Relaxed point defects in Ba5Ga6O14 (Cmc21)

Each is one defect in a periodic cell, named by the atoms that it adds and removes. Nearby atoms may have rearranged, and its site needn't be the most stable one. Unless it was free, the lattice is the bulk crystal's, which may come from another functional.

One interstitial Li atom (Ba20Ga24LiO56), relaxed in r2SCAN with the lattice free:
101
Lattice="-0.0002 -11.7351 -0.0185 -12.1231 0.0004 0.0011 18.1862 17.5839 -11.4415" pbc="T T T"
Ba 6.062 5.976 -11.429
Ba 12.124 11.827 -11.384
Ba 16.461 9.772 -10.95
Ba 7.788 9.772 -10.949
Ba 10.358 15.717 -10.812
Ba 13.89 15.717 -10.813
O 12.124 5.953 -10.279
O 6.062 11.827 -10.307
O 6.063 8.111 -10.011
O 12.124 14.009 -10.013
O 3.574 5.546 -9.554
O 8.551 5.546 -9.554
O 9.641 11.424 -9.592
O 14.607 11.424 -9.593
O 6.063 3.988 -9.518
O 9.484 8.474 -9.483
O 14.765 8.475 -9.483
O 12.124 9.83 -9.531
O 3.443 14.338 -9.454
O 8.683 14.338 -9.454
Ga 4.421 4.036 -8.706
Ga 7.704 4.036 -8.707
Ga 10.468 9.908 -8.732
Ga 13.781 9.909 -8.732
Ga 12.124 5.975 -8.455
Ga 3.146 6.992 -8.473
Ga 8.98 6.992 -8.473
Ga 6.063 11.832 -8.481
Ga 2.929 12.84 -8.469
Ga 9.197 12.84 -8.47
Ga 12.125 2.314 -8.233
Ga 6.063 8.19 -8.221
O 12.124 4.161 -7.872
O 6.063 10.03 -7.865
O 4.511 0.652 -7.585
O 7.614 0.653 -7.585
O 1.559 6.529 -7.571
O 10.567 6.529 -7.572
O 1.544 1.675 -7.352
O 10.582 1.675 -7.353
O 4.523 7.551 -7.328
O 7.603 7.551 -7.327
O 4.242 4.081 -6.907
O 7.883 4.081 -6.907
O 1.827 9.951 -6.928
O 10.299 9.95 -6.929
Ba 4.202 -1.589 -6.065
Ba 7.923 -1.587 -6.065
Ba -1.86 4.273 -6.041
Ba 1.863 4.274 -6.041
Ba 0.001 -0.161 -5.72
Ba 6.062 5.702 -5.72
Ba -1.711 7.808 -5.268
Ba 1.709 7.81 -5.269
Ba 4.32 1.926 -5.243
Ba 7.801 1.927 -5.244
O 6.061 -0.072 -4.587
O 0 5.793 -4.546
O -0.001 -2.294 -4.281
O 6.061 3.576 -4.287
O -3.561 -5.635 -3.894
O 3.558 -5.636 -3.896
O -3.374 -2.676 -3.79
O 3.373 -2.676 -3.791
O -2.564 0.272 -3.807
O 2.563 0.272 -3.807
O -0.001 1.757 -3.768
O -6.063 -3.869 -3.737
O -2.614 3.198 -3.748
O 2.613 3.198 -3.749
Ga -4.333 -4.135 -3.094
Ga 4.331 -4.136 -3.096
Ga -1.662 1.75 -2.979
Ga 1.661 1.75 -2.979
Ga -3.117 -7.061 -2.766
Ga 3.116 -7.062 -2.767
Ga -6.062 -0.09 -2.768
Ga -0.001 -5.961 -2.739
Ga -2.954 -1.19 -2.738
Ga 2.953 -1.191 -2.738
Ga -0.001 -2.355 -2.487
Ga -6.062 3.524 -2.496
O -0.001 -4.184 -2.067
O -6.062 1.677 -2.115
O -1.565 -6.537 -1.853
O 1.564 -6.537 -1.853
Li -6.064 -2.914 -1.816
O -7.535 -0.826 -1.845
O -4.588 -0.825 -1.845
O -7.605 -7.57 -1.624
O -4.52 -7.57 -1.624
O -1.556 -1.726 -1.604
O 1.556 -1.726 -1.604
O -7.707 -3.936 -1.275
O -4.419 -3.936 -1.275
O -1.836 1.762 -1.175
O 1.835 1.762 -1.175
Ba -7.93 -10.163 -0.337
Ba -4.195 -10.162 -0.337
Ba -10.193 -4.287 -0.342
Ba -1.932 -4.287 -0.343
